Relaxed structures: Fd-3m LaPt2(111) on Fm-3m Al(111)

1 cell of LaPt2(111) on 4 of Al(111), with [1-10] along [10-1]; the film is strained by +2.0% and +2.0% in the plane and −1.6% along its normal. The learned potential PET-MAD placed the film on the substrate, for up to three pairs of terminations. DFT then relaxed up to 6 Å on each side of the interface, with the rest of the substrate held and the rest of the film rigid, and the same atoms of each slab alone.

The interface (24 Al, 6 La and 12 Pt atoms), relaxed in r2SCAN+rVV10:
42
Lattice="5.6254 0 0 -2.8127 4.8717 0 0 0 40.32" pbc="T T F"
Al 1.405 0.803 7.113
Al 4.217 0.803 7.113
Al -0.002 3.239 7.113
Al 2.811 3.239 7.113
Al 0.002 1.62 9.431
Al 2.814 1.62 9.431
Al -1.405 4.056 9.431
Al 1.408 4.056 9.431
Al 0 0 11.728
Al 2.813 0 11.728
Al -1.406 2.436 11.728
Al 1.406 2.436 11.728
Al 1.406 0.812 14.024
Al 4.219 0.812 14.024
Al 0 3.248 14.024
Al 2.813 3.248 14.024
Al 0.027 1.608 16.314
Al 2.758 1.609 16.312
Al -1.421 4.114 16.312
Al 1.398 4.064 16.445
Al 4.206 2.442 18.324
Al 1.387 2.477 18.884
Al 0.003 4.868 18.884
Al 2.766 4.866 18.884
Pt 1.381 0.823 20.736
La 4.183 2.452 21.26
Pt 2.798 0.003 22.957
Pt 5.598 0.004 22.962
Pt 1.385 2.449 22.963
La 4.201 2.44 24.6
Pt 1.381 4.07 25.144
La 1.389 0.814 25.629
Pt 4.192 0.821 27.344
Pt -0.019 3.252 27.344
Pt 2.786 3.252 27.337
La 1.377 0.82 29.03
Pt 4.191 2.443 29.556
La 1.381 4.07 29.978
Pt -0.012 1.614 31.755
Pt 2.766 1.635 31.761
Pt -1.418 4.093 31.757
La 1.352 4.093 33.211

The strained slab of Fd-3m LaPt2(111) alone (6 La and 12 Pt atoms), relaxed in r2SCAN+rVV10:
18
Lattice="5.6254 0 0 -2.8127 4.8717 0 0 0 25.6" pbc="T T F"
Pt 1.387 0.713 6.603
La -1.409 2.68 6.927
Pt -0.023 0.044 8.802
Pt 2.799 0.03 8.801
Pt 1.4 2.447 8.754
La 4.207 2.45 10.361
Pt 1.395 4.057 10.939
La 1.402 0.811 11.463
Pt 4.205 0.812 13.143
Pt -0.006 3.243 13.144
Pt 2.799 3.243 13.136
La 1.391 0.81 14.829
Pt 4.205 2.434 15.356
La 1.394 4.061 15.778
Pt 0.001 1.604 17.554
Pt 2.779 1.626 17.56
Pt -1.405 4.084 17.556
La 1.365 4.084 19.011

The interface (24 Al, 6 La and 12 Pt atoms), relaxed in r2SCAN+rVV10:
42
Lattice="5.6254 0 0 -2.8127 4.8717 0 0 0 38.4" pbc="T T F"
Al 1.405 0.803 6.645
Al 4.217 0.803 6.645
Al -0.002 3.239 6.645
Al 2.811 3.239 6.645
Al 0.002 1.62 8.963
Al 2.814 1.62 8.963
Al -1.405 4.056 8.963
Al 1.408 4.056 8.963
Al 0 0 11.259
Al 2.813 0 11.259
Al -1.406 2.436 11.259
Al 1.406 2.436 11.259
Al 1.406 0.812 13.556
Al 4.219 0.812 13.556
Al 0 3.248 13.556
Al 2.813 3.248 13.556
Al 0.045 1.602 15.83
Al 2.763 1.604 15.831
Al -1.41 4.122 15.824
Al 1.398 4.069 16.045
Al -1.402 2.451 17.786
Al 2.812 0.022 18.548
Al 5.604 0.022 18.541
Al 1.396 2.478 18.543
Pt 1.387 0.848 20.55
La -1.419 2.47 20.631
La 1.405 4.088 21.541
Pt 0.015 1.646 23.106
Pt 2.779 1.645 23.111
Pt -1.415 4.124 23.11
La 1.407 4.093 24.846
Pt -1.416 2.473 25.314
La 1.403 0.848 25.829
Pt 4.219 0.853 27.516
Pt -0.003 3.282 27.509
Pt 2.805 3.284 27.516
La 1.396 0.844 29.203
Pt 1.399 4.093 29.67
La -1.42 2.47 30.876
Pt 0.018 0.057 31.798
Pt 2.766 0.055 31.793
Pt 1.394 2.436 31.795

The strained slab of Fd-3m LaPt2(111) alone (6 La and 12 Pt atoms), relaxed in r2SCAN+rVV10:
18
Lattice="5.6254 0 0 -2.8127 4.8717 0 0 0 25.6" pbc="T T F"
La -1.425 2.483 7.117
Pt 1.451 0.91 7.596
La 1.398 4.12 8.257
Pt -0.027 1.683 9.795
Pt -1.426 4.109 9.805
Pt 2.799 1.687 9.852
La 1.41 4.11 11.58
Pt -1.4 2.494 12.049
La 1.406 0.862 12.561
Pt 4.222 0.867 14.248
Pt 0 3.296 14.24
Pt 2.808 3.298 14.247
La 1.399 0.858 15.935
Pt 1.402 4.107 16.401
La -1.417 2.484 17.607
Pt 0.021 0.071 18.53
Pt 2.769 0.069 18.525
Pt 1.397 2.45 18.527

The interface (24 Al, 6 La and 12 Pt atoms), relaxed in r2SCAN+rVV10:
42
Lattice="5.6254 0 0 -2.8127 4.8717 0 0 0 40.32" pbc="T T F"
Al 1.405 0.803 7.029
Al 4.217 0.803 7.029
Al -0.002 3.239 7.029
Al 2.811 3.239 7.029
Al 0.002 1.62 9.348
Al 2.814 1.62 9.348
Al -1.405 4.056 9.348
Al 1.408 4.056 9.348
Al 0 0 11.644
Al 2.813 0 11.644
Al -1.406 2.436 11.644
Al 1.406 2.436 11.644
Al 1.406 0.812 13.941
Al 4.219 0.812 13.941
Al 0 3.248 13.941
Al 2.813 3.248 13.941
Al 2.791 1.635 16.21
Al -0.011 1.626 16.28
Al -1.428 4.071 16.283
Al 1.399 4.067 16.281
Al 2.812 0.045 18.522
Al 1.44 2.414 18.516
Al 4.178 2.411 18.521
La 5.62 0 20.425
Al 0.002 3.243 20.605
Pt 2.818 0.048 22.402
Pt 1.458 2.401 22.395
Pt 4.177 2.4 22.401
La 2.817 4.864 23.981
Pt 2.812 1.62 24.635
La 0.008 3.236 25.068
Pt 1.412 0.802 26.812
Pt 4.217 0.802 26.805
Pt 2.81 3.243 26.812
La -0.004 3.236 28.477
Pt 2.809 4.863 29.001
La 2.81 1.613 29.544
Pt 0 1.615 31.183
Pt -1.411 4.05 31.178
Pt 1.408 4.051 31.173
La 2.812 1.624 33.014
Pt 0.011 3.263 33.352

The strained slab of Fd-3m LaPt2(111) alone (6 La and 12 Pt atoms), relaxed in r2SCAN+rVV10:
18
Lattice="5.6254 0 0 -2.8127 4.8717 0 0 0 25.6" pbc="T T F"
La -2.791 4.86 6.659
Pt -1.365 2.409 8.086
Pt 1.412 2.435 8.073
Pt 0.007 4.828 8.085
La 2.811 4.853 9.85
Pt 2.805 1.607 10.271
La -0.003 3.229 10.794
Pt 1.399 0.799 12.502
Pt 4.204 0.798 12.494
Pt 2.798 3.239 12.501
La -0.016 3.232 14.166
Pt 2.797 4.86 14.691
La 2.797 1.609 15.233
Pt -0.012 1.612 16.873
Pt -1.424 4.046 16.868
Pt 1.395 4.048 16.862
La 2.799 1.62 18.703
Pt -0.002 3.259 19.041
